Relaxed structures: Fm-3m LaSe(100) on I41md NbAs(001)

8 cells of LaSe(100) on 13 of NbAs(001), with [010] along [2-30]; the film is strained by +2.3% and +2.3% in the plane and −0.6% along its normal. The learned potential PET-MAD placed the film on the substrate, for up to three pairs of terminations. DFT then relaxed up to 6 Å on each side of the interface, with the rest of the substrate held and the rest of the film rigid, and the same atoms of each slab alone.

The interface (52 As, 32 La, 52 Nb and 32 Se atoms), relaxed in r2SCAN+rVV10:
168
Lattice="-10.3606 -6.9071 0 6.9071 -10.3606 0 0 0 34.56" pbc="T T F"
As -1.729 -15.548 6.653
As -5.183 -12.094 6.653
As -1.729 -12.094 6.653
As 1.724 -12.094 6.653
As -8.636 -8.641 6.653
As -5.183 -8.641 6.653
As -1.729 -8.641 6.653
As 1.724 -8.641 6.653
As 5.178 -8.641 6.653
As -5.183 -5.187 6.653
As -1.729 -5.187 6.653
As 1.724 -5.187 6.653
As -1.729 -1.734 6.653
Nb -3.453 -13.821 7.577
Nb 0 -13.821 7.577
Nb -6.907 -10.367 7.577
Nb -3.453 -10.367 7.577
Nb 0 -10.367 7.577
Nb 3.454 -10.367 7.577
Nb -6.907 -6.913 7.577
Nb -3.453 -6.913 7.577
Nb 0 -6.913 7.577
Nb 3.454 -6.913 7.577
Nb -3.453 -3.46 7.577
Nb 0 -3.46 7.577
Nb 0 -0.006 7.577
As -3.453 -15.548 9.576
As -3.453 -12.094 9.576
As 0.001 -12.094 9.576
As 3.454 -12.094 9.576
As -6.906 -8.641 9.576
As -3.453 -8.641 9.576
As 0.001 -8.641 9.576
As 3.454 -8.641 9.576
As -6.906 -5.187 9.576
As -3.453 -5.187 9.576
As 0.001 -5.187 9.576
As 3.454 -5.187 9.576
As 0.001 -1.734 9.576
Nb -5.179 -13.819 10.549
Nb -1.725 -13.819 10.549
Nb -5.179 -10.366 10.549
Nb -1.725 -10.366 10.549
Nb 1.728 -10.366 10.549
Nb 5.182 -10.366 10.549
Nb -8.633 -6.912 10.549
Nb -5.179 -6.912 10.549
Nb -1.725 -6.912 10.549
Nb 1.728 -6.912 10.549
Nb -5.179 -3.459 10.549
Nb -1.725 -3.459 10.549
Nb 1.728 -3.459 10.549
As -3.464 -17.232 12.472
As -3.462 -13.762 12.517
As -0.004 -13.782 12.528
As -6.9 -10.366 12.5
As -0.004 -10.374 12.549
As 3.441 -10.368 12.503
As -3.441 -10.349 12.545
As 0.014 -6.966 12.528
As -6.9 -6.879 12.498
As -3.444 -6.948 12.526
As 3.452 -6.912 12.512
As -3.463 -3.488 12.502
As 0.013 -3.508 12.476
Nb -1.744 -15.489 13.449
Nb -8.642 -8.615 13.381
Nb -1.719 -1.761 13.378
Nb -5.188 -12.053 13.501
Nb 1.74 -12.104 13.514
Nb 1.743 -8.671 13.524
Nb -5.197 -8.626 13.501
Nb 5.181 -8.61 13.462
Nb -5.178 -5.185 13.484
Nb -1.71 -5.241 13.464
Nb 1.733 -5.218 13.481
Nb -1.736 -12.078 13.555
Nb -1.711 -8.646 13.561
As 5.101 -10.45 15.307
As -8.743 -6.851 15.321
As -1.632 -3.516 15.339
As 1.783 -3.381 15.321
As -5.257 -13.751 15.467
As -5.186 -10.269 15.54
As 1.816 -6.971 15.521
As -5.127 -6.875 15.476
As -5.248 -3.505 15.489
As -1.842 -13.838 15.551
As 1.716 -10.45 15.566
As -1.716 -10.364 15.603
As -1.622 -6.894 15.565
Nb -0.009 -1.72 16.037
Nb -3.622 -15.62 16.19
Nb 3.526 -12.219 16.221
Nb -7.005 -8.511 16.191
Nb -7.007 -5.264 16.244
Nb -3.375 -5.111 16.242
Nb 0.153 -5.121 16.23
Nb -6.966 -11.968 16.274
Nb 3.548 -8.751 16.293
Nb -3.558 -12.06 16.426
Nb -3.444 -8.564 16.428
Nb -0.032 -12.202 16.465
Nb 0.091 -8.633 16.474
La -0.047 -1.648 18.542
Se 5.219 -9.183 18.591
Se -7.543 -7.008 18.589
Se 1.476 -4.429 18.643
Se -2.819 -3.199 18.63
La -2.214 -14.533 18.715
La -5.906 -9.897 18.713
La -1.344 -6.116 18.744
La 2.376 -10.782 18.753
La 3.048 -6.964 18.821
La -5.279 -4.943 18.824
La -1.863 -10.359 18.854
Se -4.223 -12.333 18.992
Se -3.711 -7.911 19.001
Se 0.087 -12.634 19.064
Se 0.439 -8.478 19.072
Se -0.07 -1.667 21.708
Se -2.612 -14.694 21.82
Se 2.535 -11.116 21.836
Se -6.161 -9.533 21.814
La 5.122 -9.417 21.812
La -7.798 -6.898 21.819
Se -1.019 -5.955 21.833
La 1.6 -4.308 21.823
La -2.699 -3.357 21.834
La -0.052 -12.904 21.931
La -4.384 -12.111 21.895
Se -1.832 -10.33 21.891
La 0.749 -8.556 21.936
La -3.584 -7.747 21.905
Se 3.366 -6.868 21.857
Se -5.251 -5.14 21.868
La -2.675 -14.636 24.894
Se -0.085 -12.911 24.858
Se -4.402 -12.048 24.858
La 2.505 -11.183 24.894
La -1.812 -10.319 24.894
La -6.129 -9.456 24.894
Se 5.095 -9.457 24.858
Se 0.778 -8.594 24.858
Se -3.539 -7.731 24.858
Se -7.856 -6.867 24.858
La 3.369 -6.866 24.894
La -0.948 -6.002 24.894
La -5.265 -5.139 24.894
Se 1.642 -4.277 24.858
Se -2.675 -3.414 24.858
La -0.085 -1.685 24.894
La -0.084 -12.906 27.736
La -4.401 -12.043 27.736
La 5.096 -9.453 27.736
La 0.779 -8.589 27.736
La -3.538 -7.726 27.736
La -7.855 -6.863 27.736
La 1.643 -4.272 27.736
La -2.674 -3.409 27.736
Se -2.673 -14.635 28.011
Se 2.507 -11.181 28.011
Se -1.81 -10.318 28.011
Se -6.127 -9.455 28.011
Se 3.37 -6.864 28.011
Se -0.946 -6.001 28.011
Se -5.263 -5.138 28.011
Se -0.083 -1.684 28.011

The strained slab of Fm-3m LaSe(100) alone (32 La and 32 Se atoms), relaxed in r2SCAN+rVV10:
64
Lattice="-10.3606 -6.9071 0 6.9071 -10.3606 0 0 0 22.4" pbc="T T F"
Se -0.219 -12.868 6.566
Se -4.536 -12.005 6.566
Se 4.961 -9.414 6.566
Se 0.645 -8.551 6.566
Se -3.672 -7.688 6.566
Se -7.989 -6.824 6.566
Se 1.508 -4.234 6.566
Se -2.809 -3.371 6.566
La -2.81 -14.593 6.843
La 2.37 -11.139 6.843
La -1.946 -10.276 6.843
La -6.263 -9.412 6.843
La 3.234 -6.822 6.843
La -1.083 -5.959 6.843
La -5.4 -5.096 6.843
La -0.22 -1.642 6.843
Se -2.812 -14.598 9.723
La -0.221 -12.87 9.685
La -4.538 -12.006 9.685
Se 2.369 -11.145 9.723
Se -1.948 -10.281 9.723
Se -6.265 -9.418 9.723
La 4.959 -9.416 9.685
La 0.642 -8.553 9.685
La -3.675 -7.689 9.685
La -7.992 -6.826 9.685
Se 3.232 -6.828 9.723
Se -1.085 -5.964 9.723
Se -5.402 -5.101 9.723
La 1.506 -4.236 9.685
La -2.811 -3.372 9.685
Se -0.221 -1.647 9.723
La -2.81 -14.598 12.717
Se -0.22 -12.873 12.681
Se -4.537 -12.009 12.681
La 2.37 -11.144 12.717
La -1.947 -10.281 12.717
La -6.264 -9.418 12.717
Se 4.96 -9.419 12.681
Se 0.643 -8.556 12.681
Se -3.674 -7.692 12.681
Se -7.991 -6.829 12.681
La 3.234 -6.827 12.717
La -1.083 -5.964 12.717
La -5.4 -5.101 12.717
Se 1.506 -4.239 12.681
Se -2.811 -3.376 12.681
La -0.22 -1.647 12.717
La -0.219 -12.868 15.559
La -4.536 -12.005 15.559
La 4.961 -9.414 15.559
La 0.644 -8.551 15.559
La -3.673 -7.688 15.559
La -7.99 -6.824 15.559
La 1.508 -4.234 15.559
La -2.809 -3.371 15.559
Se -2.808 -14.597 15.834
Se 2.372 -11.143 15.834
Se -1.945 -10.28 15.834
Se -6.262 -9.416 15.834
Se 3.235 -6.826 15.834
Se -1.082 -5.963 15.834
Se -5.399 -5.099 15.834
Se -0.218 -1.646 15.834
